Relaxed structures: amorphous C53B30N17 at 2.332 g/cm³

A learned potential made each cell by melting and quenching, and DFT then relaxed it at 0 K.

A cell of the glass, at a fixed density (B31C54N17), relaxed in r2SCAN+rVV10:
102
Lattice="9.5465 0 0 0 9.5465 0 0 0 9.5465" pbc="T T T"
N 9.319 4.461 0.04
B 5.348 5.992 0.249
C 4.222 5.01 0.329
B 3.64 1.897 0.585
C 6.809 5.637 0.565
C 8.894 7.369 0.605
B 5.649 0.587 0.749
N 4.242 0.635 1.082
N 9.098 8.596 1.148
N 8.362 1.262 1.16
C 7.662 6.765 1.23
N 6.572 9.112 1.183
B 7.946 9.467 1.232
C 4.278 4.004 1.281
B 9.275 4.414 1.441
B 0.78 9.446 1.367
C 0.227 1.315 1.488
C 3.265 3.022 1.543
C 6.762 4.414 1.454
B 6.426 7.77 1.552
B 3.486 9.113 1.588
N 2.053 8.865 1.687
C 5.538 3.9 1.982
C 7.932 3.937 2.022
B 2.447 7.565 2.232
N 3.918 7.831 2.189
C 5.174 7.342 2.409
C 0.745 5 2.525
B 1.32 6.373 2.578
B 0.616 2.02 2.718
B 8.035 6.416 2.768
C 3.169 2.618 2.883
C 5.565 3.111 3.138
C 7.934 3.124 3.16
C 2.018 1.922 3.327
C 9.471 6.283 3.331
C 5.579 6.69 3.604
C 6.762 2.645 3.708
C 4.319 2.716 3.685
C 9.227 2.848 3.745
B 0.694 4.08 3.754
C 6.907 6.285 3.778
C 2.115 1.137 4.437
C 4.705 6.392 4.698
N 1.108 0.229 4.886
C 4.335 2.034 4.874
B 9.52 6.599 4.885
C 3.359 1.08 5.049
C 6.862 1.837 4.962
N 3.285 8.403 4.95
C 3.627 7.079 5.147
B 1.776 8.518 5.061
C 1.397 4.074 5.151
B 7.208 5.697 5.158
C 9.165 2.43 5.284
C 1.328 7.092 5.348
C 4.05 9.454 5.327
B 6.925 0.352 5.528
B 9.43 0.826 5.456
B 4.995 5.109 5.518
C 2.466 6.356 5.527
C 7.797 2.658 5.742
N 6.334 4.739 5.728
B 2.598 4.852 5.677
B 5.54 1.728 5.832
C 8.293 6.557 5.802
C 5.368 0.066 6.03
C 0.678 3.244 5.953
N 8.29 0.06 6.077
N 3.895 4.378 6.066
B 4.167 3.13 6.687
B 6.852 3.702 6.695
C 7.938 7.367 6.88
C 8.682 8.646 7.018
N 5.613 2.733 7.059
C 0.969 3.061 7.322
B 4.808 8.954 7.36
C 2.392 0.779 7.625
C 0.986 0.618 7.682
B 3.09 2.263 7.702
C 0.329 8.876 7.743
C 6.814 7.064 7.754
C 3.229 9.131 7.762
N 7.441 4.415 7.913
B 0.22 1.895 7.996
C 1.992 3.654 7.983
C 5.626 7.825 8.047
C 2.541 7.973 8.302
B 5.399 2.171 8.437
N 8.534 2.297 8.507
B 7.023 5.666 8.483
C 1.1 7.894 8.461
C 2.034 4.873 8.584
B 8.421 3.755 8.674
N 4.053 2.221 8.82
C 3.403 6.946 8.813
C 4.801 7.1 8.915
B 0.679 5.458 9.052
C 3.151 5.551 9.139
C 0.356 6.91 9.236
N 6.282 1.549 9.391
B 7.708 1.697 9.517

A cell of the glass, at a fixed density (B31C54N17), relaxed in r2SCAN+rVV10:
102
Lattice="9.5465 0 0 0 9.5465 0 0 0 9.5465" pbc="T T T"
C 0.475 6.797 0.047
N 7.221 9.046 0.084
B 8.19 0.673 0.202
C 0.501 4.289 0.245
B 3.179 0.598 0.328
C 1.304 7.942 0.373
C 4.132 1.785 0.485
C 6.426 6.574 0.69
C 0.448 5.62 0.833
C 6.147 4.078 0.934
C 3.639 6.177 0.865
C 1.135 3.386 1.143
B 6.875 8.071 1.115
B 4.923 6.795 1.259
N 8.786 1.186 1.398
C 6.633 5.293 1.452
C 2.548 0.066 1.627
C 1.816 8.4 1.615
B 0.251 2.238 1.654
C 4.399 2.279 1.764
B 5.727 3.023 2.001
C 0.981 5.507 2.117
C 1.533 4.187 2.302
B 3.947 5.966 2.34
C 6.497 8.421 2.6
C 2.743 0.802 2.847
C 3.57 1.954 2.846
C 7.046 5.27 2.816
B 8.741 1.206 2.935
B 5.121 7.693 2.876
C 1.69 7.783 2.894
N 0.1 2.328 3.122
C 1.146 6.439 3.213
N 6.417 2.903 3.313
C 7.399 7.636 3.524
B 6.659 0.126 3.559
B 0.71 3.513 3.589
B 2.498 4.141 3.636
C 7.037 4.096 3.577
C 3.853 5.426 3.744
C 7.428 6.287 3.72
N 8.06 0.445 3.893
B 0.3 7.681 3.894
C 3.527 2.814 3.997
C 2.194 0.377 4.096
C 1.843 8.568 4.092
N 4.571 7.923 4.169
B 8.382 8.518 4.316
B 4.252 4.117 4.444
N 5.692 0.702 4.498
B 6.301 2.125 4.634
B 1.54 5.646 4.554
N 1.243 4.241 4.695
B 4.248 6.61 4.765
C 7.403 4.336 4.899
C 7.795 5.72 5.049
B 4.823 9.144 5.034
C 3.028 2.309 5.237
C 1.281 7.796 5.164
C 2.243 1.197 5.312
N 1.953 6.554 5.608
C 7.022 3.243 5.699
C 8.534 7.974 5.937
C 4.336 4.051 6.005
N 4.806 6.445 6.105
C 8.315 6.496 6.109
C 0.492 8.344 6.259
C 3.347 3.143 6.366
N 4.284 8.896 6.393
C 1.46 1.164 6.513
C 0.47 0.213 6.642
B 4.971 5.18 6.807
B 7.859 9.076 6.799
B 4.889 7.643 6.87
C 7.507 3.32 7.011
B 2.019 6.597 7.036
C 8.877 0.439 7.326
N 6.573 9.498 7.256
C 8.762 5.939 7.393
B 4.009 0.249 7.525
C 6.253 1.234 7.495
C 1.432 2.215 7.527
C 1.045 7.727 7.522
C 2.533 3.107 7.56
N 4.929 1.414 7.728
B 8.447 4.417 7.697
C 7.299 2.165 7.771
N 2.681 5.737 8.035
N 5.585 5.103 8.138
N 5.605 7.571 8.14
C 0.091 6.783 8.192
C 8.608 1.485 8.282
C 0.208 2.437 8.281
B 2.651 4.344 8.441
B 6.444 8.675 8.439
B 1.85 8.543 8.618
N 3.003 9.47 8.572
C 9.39 3.766 8.691
B 4.774 2.433 8.813
B 5.946 6.341 8.78
B 5.565 3.93 9.027
C 3.085 5.491 9.327

A cell of the glass, at a fixed density (B31C54N17), relaxed in r2SCAN+rVV10:
102
Lattice="9.5465 0 0 0 9.5465 0 0 0 9.5465" pbc="T T T"
B 5.19 3.341 0.13
N 4.679 9.477 0.057
C 2.713 2.946 0.21
C 7.996 3.96 0.184
C 5.888 7.308 0.278
N 6.923 1.289 0.445
N 8.736 8.644 0.54
N 6.963 7.027 0.651
B 3.506 5.067 0.948
B 1.058 5.923 1.039
B 8.376 7.37 1.013
N 0.629 0.935 1.149
B 5.566 0.9 1.11
C 4.802 2.392 1.338
B 0.425 2.482 1.273
C 3.305 2.397 1.417
C 8.468 3.195 1.404
N 2.473 6.064 1.364
B 0.107 9.195 1.5
B 7.641 1.836 1.565
N 4.578 4.964 1.88
C 9.505 6.676 1.925
B 5.245 3.658 2.16
C 2.841 7.05 2.301
C 1.21 3.015 2.455
C 6.003 0.471 2.569
C 2.567 2.688 2.575
C 0.505 8.055 2.686
C 8.648 4.05 2.806
B 8.687 5.699 2.843
C 7.273 1.096 2.911
C 4.806 5.899 2.858
C 4.126 7.089 2.899
C 1.989 7.968 2.935
C 0.452 3.685 3.358
C 6.004 3.887 3.473
C 5.276 9.391 3.568
N 3.122 3.085 3.78
B 7.518 3.754 3.814
C 7.911 6.458 3.937
C 4.209 8.265 3.866
C 5.573 5.322 3.953
C 2.719 8.671 3.964
C 9.494 8.357 4.112
B 7.825 0.979 4.354
N 5.496 2.954 4.438
C 6.644 6.245 4.382
B 4.193 2.529 4.585
N 0.974 4.133 4.583
B 2.424 4.061 4.575
C 8.514 7.582 4.686
C 0.636 9.544 4.776
C 5.749 9.349 4.863
C 2.132 9.517 4.928
C 9.359 1.132 5.003
N 6.869 0.388 5.348
N 7.538 3.552 5.282
B 4.533 5.342 5.254
C 4.948 8.224 5.294
N 3.173 4.933 5.457
B 6.28 2.917 5.615
B 6.277 7.075 5.635
N 4.005 1.861 5.847
C 0.457 3.64 5.943
C 0.356 2.128 5.961
B 3.077 0.799 6.091
C 7.729 7.715 6.055
B 8.469 4.127 6.168
C 5.276 6.062 6.43
B 7.415 9.204 6.529
B 4.571 7.415 6.558
B 5.238 2.129 6.668
B 2.51 5.059 6.78
B 0.538 1.168 6.983
C 1.307 4.168 7.074
C 8.245 6.76 7.138
N 3.32 0.343 7.473
B 8.053 5.198 7.507
C 5.318 5.228 7.6
C 2.766 8.677 7.815
N 7.482 0.159 7.858
C 3.7 7.562 7.916
N 5.411 1.615 7.982
C 2.954 6.189 8.046
C 8.978 7.584 7.972
C 6.565 4.82 8.066
C 0.792 7.405 8.112
C 1.452 8.641 8.085
C 0.55 0.274 8.167
B 3.894 4.986 8.217
C 1.505 6.199 8.255
B 4.383 0.701 8.375
C 0.836 3.915 8.484
B 6.721 1.138 8.596
B 8.651 9.045 8.558
C 8.957 4.639 8.755
C 0.783 5.234 9.176
B 4.675 8.117 9.207
C 1.362 2.785 9.331
C 3.722 3.945 9.311
C 6.648 4.009 9.256
B 0.902 1.249 9.356
